Crystal record: Be3InPBi2 (P-6m2)

This crystal was built from Zn3InPAs2 (P-6m2; itself a randomly generated crystal) by replacing Zn by Be, then replacing As by Bi.

Structure relaxed by r2SCAN in the program VASP. Relaxed separately: the machine-learned potential MACE-MPA-0.

Computing times, on virtual CPUs of a shared server
Method | k-points | One run
r2SCAN (VASP) | 11×11×4 | not given
r2SCAN (GPAW) | 11×11×4 | 2.1 min on 8 CPUs
rSCAN (VASP) | 11×11×4 | not given
MACE-MPA-0 | n/a | under 1 s on 1 CPU
One run is the wall time to compute the 7-atom cell from scratch, at fixed geometry with those k-points, plus any analysis of its bands, orbitals and charges, which differs between methods.

The cell's proportions changed by 25% as it relaxed. A machine-learned potential finds that this structure, once disturbed, distorts and gains at least 29 meV per atom. The density of states is a broadened average over interpolated bands, and can be 20% or more from the value at the Fermi level itself. The formation energy's elemental references include orthorhombic P.

data_Be3InPBi2
_symmetry_space_group_name_H-M 'P-6m2'
_symmetry_Int_Tables_number 187
_cell_length_a 3.71
_cell_length_b 3.71
_cell_length_c 12.861
_cell_angle_alpha 90
_cell_angle_beta 90
_cell_angle_gamma 120
loop_
_atom_site_label
_atom_site_fract_x
_atom_site_fract_y
_atom_site_fract_z
P1 0.6667 0.3333 0.5
Be1 0.6667 0.3333 0.3375
Be2 0.3333 0.6667 0.5
Bi1 0.3333 0.6667 0.2242
In1 0 0 0

Formation energy (eV/atom): r2SCAN gives 0.170, MACE-MPA-0 gives 0.178
Volume per atom (Å³): r2SCAN gives 21.90, MACE-MPA-0 gives 21.51
Density of states at E_F (states/eV per atom): r2SCAN gives 0.34

It has no band gap in r2SCAN.

At 0 K, MACE-MPA-0 finds it unstable, with imaginary vibration at the zone centre (down to 271i cm⁻¹). In r2SCAN it is unstable against its elements.